Relaxed structures from a DFT study of an O vacancy near the interface of amorphous SiO2 on amorphous InGaZnO4 (model 2)

They can include metastable forms and reference structures, such as a clean host or a free molecule. Learned potentials proposed many of the starting structures, and made any amorphous part.

A reaction's end (Ga20H2In20O150Si35Zn20), relaxed in r2SCAN:
247
Lattice="11 0 0 0 11 0 0 0 26.7144" pbc="T T T"
O 6.97 1.473 0.142
In 8.335 5.802 0.083
In 10.992 9.041 0.107
Zn 9.005 1.185 0.229
O 3.524 9.078 0.173
O 7.217 3.966 0.54
Zn 10.691 3.565 0.607
O 6.629 6.913 0.746
O 6.772 9.506 0.932
Zn 5.897 0.212 1.006
O 9.722 10.57 0.979
Ga 2.536 10.546 1.105
Zn 2.672 7.585 1.262
O 9.733 7.849 1.352
Zn 2.329 2.566 1.708
O 3.933 6.226 1.686
O 4.22 0.077 1.794
O 9.528 2.436 1.791
O 1.443 9.201 1.823
O 1 4.096 2.005
O 9.045 5.348 2.079
O 1.609 0.865 2.155
In 8.468 9.248 2.277
Zn 10.548 0.739 2.433
Zn 10.686 6.556 2.363
In 7.87 3.445 2.579
In 5.685 6.656 2.605
O 1.469 6.842 2.937
O 3.49 3.313 2.981
In 2.802 5.238 3.172
O 6.584 1.988 3.33
O 7.443 7.635 3.445
Ga 4.563 10.246 3.439
O 8.924 10.837 3.526
O 6.73 5.06 3.629
Ga 1.623 8.589 3.634
O 3.539 8.734 3.682
O 6.363 10.183 3.739
In 0.032 3.597 3.77
Ga 8.468 5.992 3.825
Zn 4.799 2.373 3.991
Zn 1.915 0.835 4.245
O 0.144 1.633 4.239
Ga 7.346 0.672 4.421
O 9.128 4.081 4.388
O 4.415 6.233 4.411
O 10.044 6.741 4.423
O 3.864 0.6 4.476
O 0.917 10.013 4.608
Zn 10.075 0.081 5.128
O 1.519 4.638 5.052
Zn 6.878 8.675 5.093
Ga 5.716 5.12 5.312
Ga 3.709 7.697 5.44
O 1.791 7.766 5.526
O 8.634 1.353 5.623
O 4.564 3.617 5.576
O 5.03 8.986 5.944
Ga 2.753 3.598 6.074
In 0.238 6.319 6.097
O 6.647 6.72 6.096
O 8.323 9.552 6.051
O 6.186 0.934 6.193
O 2.344 1.784 6.195
In 9.037 3.257 6.39
O 7.03 4.213 6.381
Ga 1.087 9.468 6.442
In 4.316 0.033 6.48
O 10.969 10.95 6.912
O 3.982 6.649 7.013
O 9.541 5.32 7.115
Zn 6.149 2.659 7.219
O 2.696 9.848 7.232
Zn 7.885 0.385 7.255
Ga 0.884 1.476 7.331
Ga 7.723 5.782 7.291
O 10.901 3.024 7.368
O 10.874 8.293 7.409
Zn 5.571 7.724 7.464
Ga 9.061 8.812 7.521
O 2.787 4.069 7.843
O 8.036 2.269 8.074
O 1.095 6.09 8.148
Ga 2.982 5.893 8.321
O 8.179 7.413 8.351
O 4.453 0.55 8.552
Zn 0.102 4.458 8.669
O 8.415 10.117 8.726
Zn 3.378 2.461 8.799
O 1.708 1.39 8.973
O 5.4 2.998 8.958
O 7.18 5.225 9.03
O 5.425 8.681 9.044
In 3.545 9.67 9.139
Ga 0.695 7.784 9.188
O 2.61 7.718 9.571
Ga 8.618 2.669 9.743
Ga 5.64 4.591 9.843
O 4.115 5.653 9.793
Ga 8.744 6.114 9.76
Zn 9.942 10.533 9.907
O 9.985 1.476 10.025
O 0.607 9.54 9.976
O 9.508 4.343 10.085
O 10.341 7.044 10.166
In 7.14 8.863 10.168
In 5.234 1.227 10.438
Ga 0.719 1.974 10.375
O 1.099 3.806 10.649
O 3.669 2.571 10.791
O 7.371 2.048 11.006
O 3.583 10.581 11.04
Ga 3.708 7.048 11.104
O 7.918 7.05 11.14
O 6.183 10.491 11.267
O 8.849 9.673 11.407
Ga 2.782 3.933 11.546
O 5.839 4.665 11.678
In 1.642 10.084 11.725
Zn 10.656 4.589 11.817
O 5.345 7.725 11.818
O 0.871 1.024 11.899
O 2.962 5.691 12.202
In 9.707 7.867 12.188
In 7.777 0.342 12.265
O 2.802 8.317 12.331
Zn 6.762 3.238 12.552
In 4.604 9.558 12.635
O 10.869 6.226 12.74
In 6.732 6.278 12.708
O 10.326 3.121 13.237
Zn 1.5 7.065 13.179
O 6.027 1.661 13.277
O 2.615 3.393 13.311
O 8.027 4.464 13.347
O 0.338 8.982 13.288
In 1.125 1.898 13.73
O 8.237 7.428 13.771
O 2.177 10.789 13.783
O 8.63 0.273 14.028
Si 9.252 3.856 14.248
In 3.469 5.032 14.215
O 5.423 10.396 14.289
O 5.351 6.067 14.385
Si 1.049 9.879 14.483
Si 5.509 0.962 14.663
H 9.981 4.914 14.924
O 2.236 6.511 15.041
O 10.978 10.941 15.084
O 4.067 1.552 15.171
Si 9.375 10.674 15.287
O 8.648 2.873 15.404
Si 8.342 7.735 15.36
O 1.552 2.504 15.611
O 4.196 8.128 15.6
O 9.15 9.106 15.561
Si 5.411 7.06 15.705
O 1.626 8.963 15.667
O 6.521 1.341 15.885
O 6.801 7.822 15.874
Si 2.651 7.773 16
Si 3.064 2.407 16.088
O 3.791 3.961 16.146
O 9.117 6.627 16.224
Si 7.98 1.788 16.42
O 8.933 0.498 16.594
H 10.765 4.053 16.683
O 5.122 6.084 16.956
O 10.697 4.742 17.346
Si 4.591 4.649 17.441
Si 9.444 5.737 17.532
O 3.031 1.957 17.624
O 2.605 7.559 17.586
O 7.945 2.382 17.923
O 5.795 3.722 17.911
O 8.061 5.011 17.949
O 0.668 0.864 18.505
Si 7.299 3.719 18.527
O 3.582 4.842 18.66
O 9.895 6.694 18.741
Si 1.974 1.825 18.83
Si 2.606 7.958 19.154
O 1.412 3.248 19.339
O 2.954 9.51 19.427
O 9.869 9.832 19.501
Si 10.825 0.147 19.705
O 1.178 7.54 19.735
O 2.908 1.123 19.957
O 3.705 7.101 19.959
O 7.301 3.716 20.143
Si 3.817 5.507 20.129
Si 10.827 6.738 20.05
O 9.895 1.255 20.469
Si 2.571 10.649 20.525
O 0.142 5.237 20.602
Si 1.286 4.086 20.717
O 5.295 5.268 20.665
O 0.979 10.611 20.724
Si 9.407 9.145 20.938
O 2.683 4.844 21.064
O 10.029 7.673 21.102
O 7.801 9.144 21.202
Si 6.468 4.415 21.353
Si 9.354 0.794 21.939
O 1.027 2.969 21.858
O 3.257 10.478 21.945
O 7.737 0.663 22.066
O 9.873 10.233 22.093
O 7.369 5.408 22.225
O 5.765 3.278 22.253
Si 7.269 10.116 22.411
O 5.686 9.914 22.464
O 9.971 1.795 23.036
Si 4.383 10.639 23.062
Si 0.461 2.406 23.25
O 4.8 1.147 23.429
O 9.631 5.087 23.431
O 8.628 7.447 23.428
Si 8.206 5.879 23.53
Si 5.245 2.673 23.633
O 7.868 9.84 23.903
O 1.338 1.285 24.047
O 3.903 3.421 24.206
O 0.524 3.605 24.312
O 0.932 6.116 24.307
O 3.814 9.949 24.397
Si 10.776 5.004 24.539
Si 8.835 8.661 24.475
O 6.417 2.851 24.75
O 3.237 7.372 24.841
O 7.493 5.578 24.919
O 10.314 9.064 24.885
Si 2.055 6.427 25.427
Si 3.99 8.701 25.394
O 5.583 8.404 25.451
Si 1.182 1.303 25.675
Si 3.432 3.566 25.742
O 8.145 8.141 25.88
O 2.721 4.998 25.951
O 10.209 5.002 26.079
O 10.763 1.877 26.205
O 2.36 2.393 26.277
O 1.517 10.841 26.269
Si 6.342 2.933 26.371
O 1.307 7.192 26.634
Si 6.697 8.275 26.584
O 4.738 3.209 26.681

A reaction's end (Ga20H2In20O150Si35Zn20), relaxed in r2SCAN:
247
Lattice="11 0 0 0 11 0 0 0 26.7144" pbc="T T T"
O 6.967 1.453 0.106
In 8.319 5.783 0.072
In 0 9.034 0.124
Zn 9.003 1.174 0.217
O 3.526 9.092 0.162
O 7.221 3.939 0.511
Zn 10.678 3.564 0.605
O 6.622 6.901 0.746
O 6.765 9.495 0.946
Zn 5.898 0.21 1
O 9.719 10.566 0.982
Ga 2.538 10.556 1.1
Zn 2.682 7.592 1.257
O 9.745 7.85 1.373
Zn 2.321 2.573 1.692
O 3.93 6.229 1.684
O 4.221 0.079 1.791
O 9.518 2.426 1.783
O 1.453 9.203 1.82
O 0.985 4.097 2.004
O 1.603 0.872 2.148
O 9.027 5.337 2.07
In 8.466 9.236 2.283
Zn 10.537 0.735 2.431
Zn 10.681 6.532 2.363
In 7.856 3.431 2.567
In 5.68 6.65 2.607
O 3.498 3.322 2.947
O 1.463 6.838 2.934
In 2.797 5.237 3.17
O 6.569 1.971 3.315
Ga 4.551 10.243 3.434
O 7.435 7.624 3.454
O 8.91 10.824 3.533
O 6.717 5.045 3.626
Ga 1.611 8.583 3.631
O 3.525 8.734 3.69
O 6.346 10.168 3.75
In 0.021 3.59 3.769
Ga 8.455 5.973 3.822
Zn 4.784 2.373 3.975
Zn 1.897 0.822 4.239
O 0.133 1.625 4.237
Ga 7.327 0.662 4.421
O 9.11 4.057 4.378
O 4.408 6.232 4.406
O 10.035 6.715 4.416
O 3.842 0.603 4.461
O 0.897 10.002 4.603
Zn 10.064 0.078 5.13
O 1.51 4.62 5.051
Zn 6.86 8.665 5.104
Ga 5.7 5.11 5.313
Ga 3.694 7.694 5.438
O 1.77 7.756 5.527
O 8.614 1.331 5.627
O 4.541 3.61 5.566
O 5.014 8.978 5.959
Ga 2.737 3.587 6.089
In 0.22 6.302 6.093
O 6.636 6.7 6.104
O 8.288 9.542 6.088
O 6.164 0.925 6.181
O 2.342 1.767 6.226
In 9.021 3.226 6.387
O 7.016 4.191 6.377
Ga 1.06 9.448 6.441
In 4.285 0.038 6.464
O 10.95 10.932 6.912
O 3.961 6.631 6.994
O 9.531 5.276 7.096
Zn 6.136 2.639 7.209
O 2.668 9.85 7.22
Zn 7.854 0.352 7.262
Ga 7.719 5.755 7.293
Ga 0.876 1.441 7.357
O 10.88 2.979 7.372
O 10.845 8.279 7.417
Zn 5.557 7.694 7.465
Ga 9.029 8.8 7.558
O 2.76 4.072 7.855
O 8.024 2.232 8.085
O 1.05 6.062 8.136
Ga 2.946 5.912 8.314
O 8.195 7.36 8.353
O 4.44 0.529 8.53
Zn 0.062 4.431 8.641
Zn 3.338 2.463 8.811
O 8.353 10.081 8.769
O 5.363 2.995 8.931
O 1.683 1.37 9.013
O 7.176 5.191 9.032
O 5.403 8.626 9.059
In 3.542 9.638 9.109
Ga 0.654 7.761 9.186
O 2.568 7.695 9.506
O 4.138 5.688 9.748
Ga 8.595 2.632 9.76
Ga 5.622 4.578 9.83
Ga 8.726 6.097 9.77
O 0.501 9.509 9.993
Zn 9.836 10.513 9.983
O 9.963 1.449 10.101
O 9.495 4.315 10.075
O 10.35 6.981 10.217
In 7.051 8.844 10.268
In 5.232 1.217 10.383
Ga 0.701 1.937 10.433
O 1.084 3.768 10.689
O 3.68 2.561 10.799
O 7.317 2.028 10.998
O 3.541 10.547 10.993
Ga 3.752 7.025 11.073
O 7.916 7.029 11.16
O 6.106 10.51 11.295
O 8.756 9.65 11.489
Ga 2.764 3.884 11.576
O 5.797 4.682 11.665
In 1.614 10.055 11.666
Zn 10.621 4.594 11.777
O 5.356 7.769 11.841
O 0.928 1.018 11.984
O 2.994 5.65 12.182
In 9.694 7.86 12.211
O 2.778 8.24 12.214
In 7.656 0.326 12.366
Zn 6.734 3.251 12.506
In 6.731 6.277 12.723
In 4.463 9.583 12.701
O 10.864 6.197 12.795
Zn 1.542 7.013 13.098
O 10.26 3.166 13.23
O 0.359 8.951 13.246
O 2.58 3.379 13.346
O 8.003 4.493 13.27
O 6.09 1.708 13.374
O 2.425 10.498 13.708
In 0.976 2.002 13.774
O 8.287 7.367 13.832
O 8.898 0.584 13.873
Si 9.177 3.901 14.242
In 3.489 5.011 14.207
O 5.565 10.388 14.23
H 10.407 5.655 14.359
O 5.351 6.072 14.372
Si 1.161 9.807 14.414
Si 5.586 0.929 14.717
O 0.146 10.98 14.93
O 9.986 5.056 15.018
O 2.231 6.481 15.012
Si 9.511 10.845 15.136
O 4.145 1.485 15.245
O 9.055 9.322 15.321
O 8.503 2.983 15.388
Si 8.324 7.888 15.372
O 4.161 8.139 15.523
O 1.603 2.392 15.633
Si 5.399 7.095 15.668
O 1.56 8.904 15.681
O 6.754 7.916 15.816
O 6.624 1.201 15.942
Si 2.636 7.745 15.97
Si 3.112 2.366 16.102
O 3.813 3.943 16.128
Si 8.042 1.823 16.418
O 9.159 0.658 16.48
O 9.113 7.069 16.502
O 5.122 6.11 16.918
H 10.596 5.11 17.343
Si 4.61 4.665 17.412
Si 9.407 5.916 17.599
O 2.667 7.535 17.554
O 3.069 1.982 17.657
O 8.066 5.02 17.793
O 7.981 2.39 17.929
O 5.819 3.737 17.867
O 0.689 0.873 18.528
Si 7.331 3.759 18.47
O 3.611 4.864 18.64
Si 1.993 1.838 18.844
O 9.652 6.648 19.027
Si 2.56 7.944 19.115
O 1.413 3.266 19.34
O 2.877 9.503 19.395
O 1.095 7.489 19.557
O 9.907 9.837 19.553
Si 10.842 0.171 19.734
O 2.924 1.123 19.969
O 3.625 7.107 19.985
O 7.336 3.805 20.087
Si 3.83 5.519 20.117
Si 10.802 6.739 20.143
O 9.893 1.278 20.474
Si 2.574 10.644 20.52
O 5.322 5.332 20.635
Si 1.323 4.081 20.74
O 0.197 5.251 20.677
O 0.99 10.655 20.771
Si 9.484 9.171 21.012
O 2.743 4.801 21.065
Si 6.492 4.464 21.314
O 10.199 7.75 21.253
O 7.874 9.131 21.252
O 1.061 2.949 21.862
O 3.303 10.413 21.909
Si 9.354 0.836 21.952
O 7.74 0.668 22.077
O 9.904 10.295 22.146
O 5.787 3.32 22.21
O 7.392 5.441 22.205
Si 7.305 10.114 22.436
O 5.726 9.891 22.475
O 9.956 1.86 23.036
Si 4.415 10.632 23.033
O 4.811 1.161 23.328
Si 0.464 2.42 23.253
O 9.635 5.097 23.434
O 8.626 7.455 23.45
Si 8.208 5.887 23.53
Si 5.256 2.682 23.577
O 7.893 9.857 23.936
O 1.32 1.282 24.043
O 3.91 3.41 24.169
O 0.545 3.625 24.308
O 0.934 6.133 24.303
O 3.849 9.983 24.393
Si 10.784 5.018 24.539
Si 8.844 8.661 24.502
O 6.421 2.833 24.708
O 3.235 7.402 24.82
O 7.479 5.569 24.907
O 10.327 9.05 24.904
Si 2.068 6.44 25.413
Si 3.998 8.723 25.383
O 5.588 8.405 25.452
Si 1.178 1.307 25.671
Si 3.44 3.566 25.707
O 2.748 5.009 25.913
O 8.148 8.134 25.9
O 10.209 5.008 26.077
O 10.759 1.882 26.197
O 2.358 2.406 26.257
Si 6.346 2.915 26.331
O 1.518 10.849 26.266
O 4.745 3.199 26.643
O 1.323 7.188 26.632
Si 6.693 8.268 26.593

A reaction's end (Ga20H2In20O150Si35Zn20), relaxed in r2SCAN:
247
Lattice="11 0 0 0 11 0 0 0 26.7144" pbc="T T T"
O 4.713 3.203 0.007
In 8.339 5.799 0.084
In 10.974 9.041 0.086
Zn 8.989 1.185 0.235
O 6.954 1.479 0.16
O 3.51 9.07 0.167
Zn 10.692 3.553 0.616
O 7.197 3.975 0.562
O 6.632 6.912 0.742
O 6.777 9.502 0.915
Zn 5.88 0.194 0.985
O 9.713 10.568 0.974
Ga 2.523 10.535 1.108
Zn 2.66 7.582 1.264
O 9.72 7.846 1.335
Zn 2.321 2.558 1.737
O 3.934 6.234 1.692
O 4.21 0.068 1.789
O 9.521 2.432 1.791
O 1.43 9.194 1.826
O 0.998 4.093 2.012
O 9.05 5.352 2.081
O 1.601 0.853 2.162
In 8.466 9.255 2.272
Zn 10.544 0.741 2.437
Zn 10.689 6.569 2.354
In 7.877 3.456 2.59
In 5.692 6.662 2.604
O 1.47 6.844 2.944
O 3.477 3.312 3.011
In 2.809 5.247 3.181
O 6.591 2.007 3.35
O 7.447 7.647 3.443
Ga 4.568 10.255 3.441
O 8.933 10.841 3.527
O 6.74 5.075 3.64
Ga 1.625 8.596 3.638
O 3.541 8.744 3.686
O 6.371 10.195 3.732
In 0.046 3.611 3.788
Ga 8.478 6.006 3.826
Zn 4.809 2.387 4.007
O 0.152 1.644 4.244
Zn 1.922 0.843 4.251
Ga 7.356 0.682 4.423
O 9.138 4.095 4.393
O 4.426 6.247 4.415
O 10.051 6.76 4.423
O 3.873 0.61 4.477
O 0.923 10.023 4.615
Zn 10.085 0.091 5.133
O 1.53 4.657 5.064
Zn 6.889 8.688 5.094
Ga 5.73 5.142 5.324
Ga 3.72 7.713 5.441
O 1.802 7.779 5.532
O 8.645 1.365 5.625
O 4.579 3.636 5.59
O 5.041 9.004 5.942
Ga 2.767 3.617 6.082
In 0.246 6.34 6.101
O 6.663 6.742 6.109
O 8.334 9.565 6.053
O 6.198 0.95 6.198
O 2.359 1.803 6.193
In 9.046 3.272 6.393
O 7.043 4.235 6.394
Ga 1.101 9.484 6.449
In 4.328 0.052 6.484
O 10.983 10.967 6.918
O 3.999 6.668 7.015
O 9.557 5.338 7.114
Zn 6.16 2.677 7.225
O 2.711 9.866 7.237
Zn 7.897 0.403 7.26
Ga 0.9 1.494 7.328
Ga 7.741 5.803 7.303
O 10.916 3.04 7.363
O 10.889 8.313 7.419
Zn 5.581 7.749 7.469
Ga 9.077 8.833 7.525
O 2.798 4.09 7.852
O 8.05 2.288 8.075
O 1.113 6.116 8.157
Ga 3 5.916 8.327
O 8.207 7.433 8.365
O 4.47 0.578 8.555
Zn 0.133 4.473 8.66
O 8.436 10.14 8.728
Zn 3.401 2.486 8.809
O 1.733 1.411 8.967
O 5.423 3.021 8.971
O 7.2 5.253 9.044
O 5.446 8.713 9.047
In 3.561 9.7 9.146
Ga 0.717 7.806 9.2
O 2.637 7.74 9.573
Ga 8.641 2.694 9.739
O 4.141 5.676 9.795
Ga 8.765 6.147 9.774
Ga 5.664 4.613 9.859
Zn 9.976 10.551 9.896
O 10.006 1.496 10.014
O 0.647 9.566 9.979
O 9.528 4.371 10.071
O 10.369 7.071 10.197
In 7.159 8.893 10.18
In 5.254 1.254 10.449
Ga 0.74 1.994 10.365
O 1.117 3.831 10.625
O 3.692 2.608 10.804
O 7.401 2.089 11.011
O 3.619 10.618 11.046
Ga 3.745 7.076 11.1
O 7.944 7.078 11.163
O 6.224 10.53 11.272
O 8.886 9.708 11.404
Ga 2.788 3.967 11.544
O 5.863 4.698 11.692
In 1.678 10.113 11.736
Zn 10.658 4.582 11.786
O 5.383 7.76 11.808
O 0.908 1.045 11.883
O 2.973 5.731 12.195
In 9.713 7.897 12.209
In 7.836 0.394 12.256
O 2.843 8.355 12.323
Zn 6.79 3.274 12.568
In 4.653 9.593 12.631
O 10.901 6.227 12.744
In 6.748 6.307 12.738
O 10.246 3.03 13.109
Zn 1.541 7.117 13.148
O 6.073 1.681 13.278
O 2.555 3.448 13.304
O 0.349 8.965 13.284
O 8.057 4.5 13.363
In 1.088 1.926 13.722
O 8.263 7.445 13.81
O 2.142 10.8 13.802
O 8.475 0.11 14.088
Si 9.296 3.827 14.209
In 3.423 5.066 14.23
H 10.571 5.564 14.231
O 5.407 10.427 14.308
O 5.292 6.138 14.369
Si 1.009 9.893 14.491
Si 5.542 0.991 14.666
O 10.274 4.902 14.901
O 2.181 6.548 15.048
O 10.902 10.946 15.036
O 4.1 1.597 15.149
Si 9.321 10.638 15.335
O 8.68 2.858 15.352
Si 8.274 7.755 15.409
O 1.566 2.449 15.599
Si 5.349 7.122 15.697
O 4.114 8.167 15.65
O 1.551 8.991 15.704
O 9.163 9.07 15.679
O 6.706 7.949 15.804
O 6.534 1.394 15.9
Si 2.573 7.798 16.036
Si 3.074 2.412 16.071
O 3.778 3.987 16.133
O 8.846 6.59 16.336
Si 8.003 1.835 16.415
O 8.919 0.519 16.619
O 5.121 6.112 16.938
H 10.15 4.512 17.224
Si 4.594 4.672 17.421
O 3.041 1.982 17.615
Si 9.337 5.668 17.566
O 2.51 7.563 17.624
O 7.998 2.499 17.888
O 5.799 3.742 17.886
O 7.986 5.141 18.306
O 0.661 0.873 18.471
Si 7.262 3.734 18.6
O 3.585 4.852 18.643
O 10.18 6.615 18.568
Si 1.959 1.843 18.799
Si 2.61 7.971 19.191
O 1.383 3.267 19.311
O 2.982 9.522 19.442
O 9.854 9.832 19.44
Si 10.816 0.144 19.663
O 2.881 1.147 19.94
O 3.739 7.1 19.939
O 1.221 7.574 19.884
Si 10.866 6.722 20.015
Si 3.828 5.505 20.116
O 7.193 3.546 20.203
O 9.885 1.241 20.44
Si 2.561 10.674 20.514
O 0.147 5.231 20.617
Si 1.29 4.078 20.713
O 5.299 5.247 20.663
O 0.966 10.604 20.683
Si 9.356 9.129 20.856
O 2.689 4.839 21.044
O 9.904 7.621 20.956
O 7.752 9.158 21.14
Si 6.421 4.349 21.383
O 1.045 2.949 21.847
Si 9.357 0.762 21.909
O 3.229 10.542 21.947
O 9.851 10.187 22.03
O 7.739 0.657 22.054
O 7.357 5.329 22.236
O 5.667 3.26 22.293
O 5.66 9.937 22.437
Si 7.246 10.114 22.375
O 9.998 1.743 23.012
Si 4.358 10.635 23.07
Si 0.475 2.378 23.237
O 9.628 5.059 23.427
O 8.618 7.413 23.393
O 4.782 1.119 23.524
Si 8.199 5.843 23.522
Si 5.196 2.658 23.686
O 7.851 9.805 23.857
O 1.349 1.269 24.056
O 3.854 3.404 24.25
O 0.519 3.579 24.299
O 0.926 6.09 24.316
Si 8.822 8.634 24.437
O 3.775 9.887 24.365
Si 10.771 4.975 24.536
O 6.382 2.868 24.781
O 7.498 5.564 24.922
O 3.237 7.323 24.867
O 10.298 9.045 24.857
Si 2.035 6.404 25.448
O 5.572 8.397 25.447
Si 3.976 8.671 25.393
Si 1.166 1.288 25.682
Si 3.4 3.552 25.787
O 8.134 8.128 25.849
O 2.679 4.977 26.001
O 10.204 4.975 26.077
O 10.746 1.867 26.2
O 2.338 2.37 26.31
O 1.493 10.823 26.274
Si 6.32 2.94 26.402
O 1.285 7.189 26.64
Si 6.696 8.268 26.571

A reaction's end (Ga20H2In20O150Si35Zn20), relaxed in r2SCAN:
247
Lattice="11 0 0 0 11 0 0 0 26.7144" pbc="T T T"
In 8.394 5.771 0.088
In 10.988 9.028 0.066
Zn 9.02 1.151 0.236
O 6.981 1.436 0.153
O 3.517 9.047 0.153
O 7.246 3.939 0.529
Zn 10.721 3.507 0.618
O 6.712 6.902 0.744
O 6.797 9.478 0.905
Zn 5.893 0.167 0.998
O 9.742 10.54 0.994
Ga 2.538 10.517 1.11
Zn 2.653 7.557 1.24
O 9.726 7.804 1.295
Zn 2.347 2.547 1.727
O 3.953 6.24 1.689
O 4.222 0.044 1.801
O 9.529 2.402 1.786
O 1.432 9.171 1.813
O 1.01 4.069 2.018
O 9.069 5.322 2.095
O 1.618 0.847 2.159
In 8.486 9.228 2.27
Zn 10.697 6.553 2.358
Zn 10.557 0.726 2.451
In 7.885 3.433 2.586
In 5.715 6.66 2.591
O 1.48 6.831 2.941
O 3.533 3.328 2.955
In 2.833 5.243 3.191
O 6.592 1.999 3.363
O 7.462 7.64 3.457
Ga 4.551 10.264 3.474
O 8.928 10.823 3.538
O 6.742 5.066 3.643
Ga 1.616 8.588 3.642
O 3.521 8.757 3.709
In 0.052 3.612 3.802
Ga 8.481 5.981 3.838
O 6.354 10.191 3.758
Zn 4.807 2.397 4.022
Zn 1.905 0.832 4.271
O 0.15 1.639 4.251
Ga 7.351 0.668 4.431
O 9.133 4.067 4.405
O 4.428 6.261 4.416
O 10.059 6.731 4.426
O 3.846 0.631 4.497
O 0.902 10.015 4.619
O 1.533 4.643 5.079
Zn 6.872 8.681 5.115
Zn 10.071 0.093 5.156
Ga 5.717 5.143 5.331
Ga 3.707 7.719 5.455
O 1.78 7.782 5.544
O 4.551 3.648 5.592
O 8.617 1.345 5.654
O 5.018 9.02 5.963
Ga 2.753 3.62 6.139
In 0.239 6.337 6.122
O 6.634 6.734 6.124
O 8.308 9.568 6.081
O 6.16 0.973 6.241
O 2.347 1.803 6.29
In 9.016 3.249 6.415
O 7.024 4.226 6.412
In 4.287 0.086 6.521
Ga 1.077 9.487 6.465
O 10.974 10.979 6.937
O 3.961 6.678 7.031
O 9.536 5.313 7.127
Zn 7.841 0.397 7.29
Zn 6.136 2.693 7.285
Ga 7.716 5.797 7.326
O 2.678 9.889 7.265
Ga 0.873 1.495 7.424
O 10.873 3.032 7.414
O 10.859 8.323 7.44
Zn 5.552 7.753 7.489
Ga 9.037 8.839 7.565
O 2.803 4.117 7.899
O 8.027 2.283 8.14
O 1.052 6.096 8.182
Ga 2.959 5.954 8.366
O 8.191 7.407 8.35
O 4.399 0.633 8.595
Zn 10.947 4.527 8.662
O 8.36 10.134 8.764
Zn 3.324 2.51 8.875
O 5.392 3.067 9.024
O 5.405 8.752 9.047
O 1.64 1.457 9.104
O 7.176 5.246 9.071
Ga 0.65 7.822 9.223
In 3.525 9.72 9.175
O 2.56 7.749 9.544
Ga 8.575 2.714 9.823
O 4.153 5.758 9.816
Ga 8.699 6.181 9.816
Ga 5.641 4.652 9.936
O 0.491 9.583 10.032
Zn 9.828 10.594 9.988
O 9.942 1.523 10.165
O 9.476 4.395 10.17
O 10.319 7.074 10.235
In 7.03 8.965 10.28
In 5.253 1.351 10.446
Ga 0.665 2.019 10.533
O 3.659 2.645 10.86
O 1.006 3.822 10.911
O 7.346 2.165 11.125
Ga 3.68 7.085 11.13
O 3.475 10.606 11.057
O 7.865 7.143 11.158
O 6.081 10.627 11.313
O 8.729 9.768 11.485
Ga 2.718 3.913 11.692
In 1.55 10.139 11.741
O 5.909 4.74 11.765
O 5.28 7.861 11.865
Zn 10.54 4.688 11.987
O 0.868 1.122 12.117
O 2.976 5.69 12.247
In 9.655 7.987 12.222
O 2.688 8.278 12.273
In 7.626 0.399 12.44
Zn 6.941 3.402 12.717
In 4.39 9.645 12.744
In 6.694 6.431 12.764
O 10.753 6.342 12.88
Zn 1.454 7.065 13.18
O 0.304 9.094 13.313
O 6.164 1.831 13.481
O 2.597 3.426 13.473
O 8.059 4.773 13.579
O 10.349 3.564 13.761
O 8.122 7.708 13.753
O 2.44 10.535 13.782
O 8.957 0.608 13.893
In 0.916 2.132 13.899
O 5.57 10.468 14.199
In 3.512 5.103 14.253
O 5.331 6.209 14.436
Si 1.153 9.884 14.488
Si 9.136 4.215 14.726
Si 5.587 0.987 14.751
O 0.179 0.087 15.036
O 2.211 6.527 15.07
O 4.123 1.549 15.217
Si 9.533 10.916 15.199
Si 8.267 8.012 15.34
O 8.281 3.004 15.446
O 9.089 9.395 15.458
O 4.112 8.235 15.618
Si 5.376 7.219 15.742
O 1.516 8.949 15.748
O 1.613 2.545 15.77
O 6.723 8.057 15.887
O 6.565 1.136 16.046
Si 2.591 7.79 16.037
Si 3.164 2.439 16.138
O 3.875 3.998 16.168
O 9.04 6.94 16.219
O 9.159 0.746 16.524
Si 7.96 1.827 16.505
H 0.312 3.402 16.606
Si 9.51 5.489 16.86
O 5.106 6.214 16.985
O 10.617 3.738 17.219
Si 4.649 4.745 17.45
O 2.611 7.513 17.613
O 3.174 1.941 17.665
O 8.264 4.969 17.812
O 5.894 3.872 17.894
O 7.907 2.35 18.032
O 10.53 6.15 18.031
H 0.031 3.668 18.098
O 0.775 0.76 18.403
Si 7.401 3.803 18.5
O 3.607 4.832 18.659
Si 2.053 1.727 18.799
Si 2.562 7.901 19.18
O 9.877 9.76 19.23
O 1.403 3.147 19.262
O 2.983 9.435 19.459
Si 10.864 0.029 19.552
Si 10.813 6.523 19.574
O 1.091 7.512 19.686
O 2.923 1.053 19.98
O 3.606 7.032 20.041
O 7.382 3.896 20.114
Si 3.779 5.443 20.162
O 9.937 1.121 20.334
O 0.11 5.121 20.392
O 9.664 7.393 20.352
Si 2.566 10.575 20.539
Si 9.284 8.956 20.563
O 0.968 10.503 20.631
Si 1.241 3.989 20.658
O 5.241 5.226 20.73
O 7.694 9.025 20.942
O 2.636 4.72 21.041
Si 6.497 4.447 21.358
Si 9.397 0.562 21.771
O 0.951 2.866 21.779
O 9.82 9.948 21.799
O 7.775 0.517 21.862
O 3.195 10.454 21.99
O 5.884 3.237 22.238
O 7.334 5.475 22.249
Si 7.246 9.993 22.201
O 5.654 9.861 22.309
O 10.035 1.483 22.931
Si 4.413 10.599 23.022
Si 0.446 2.25 23.182
O 4.883 1.1 23.368
O 9.615 4.98 23.396
O 8.817 7.397 23.361
Si 8.256 5.875 23.515
Si 5.318 2.628 23.604
O 7.851 9.726 23.691
O 1.379 1.211 24.025
O 3.962 3.361 24.174
O 0.457 3.469 24.226
O 0.935 5.997 24.282
Si 8.872 8.66 24.377
O 3.904 9.919 24.386
Si 10.769 4.888 24.499
O 6.468 2.812 24.745
O 3.204 7.357 24.804
O 10.31 9.164 24.836
O 7.553 5.631 24.919
Si 2.051 6.374 25.394
Si 3.997 8.658 25.382
O 5.577 8.31 25.46
Si 1.208 1.265 25.655
Si 3.468 3.522 25.707
O 8.156 8.183 25.784
O 2.76 4.96 25.905
O 10.226 4.902 26.049
O 10.788 1.828 26.197
O 2.383 2.364 26.244
O 1.538 10.807 26.263
Si 6.372 2.898 26.368
Si 6.738 8.247 26.549
O 1.295 7.142 26.599
O 4.766 3.174 26.659
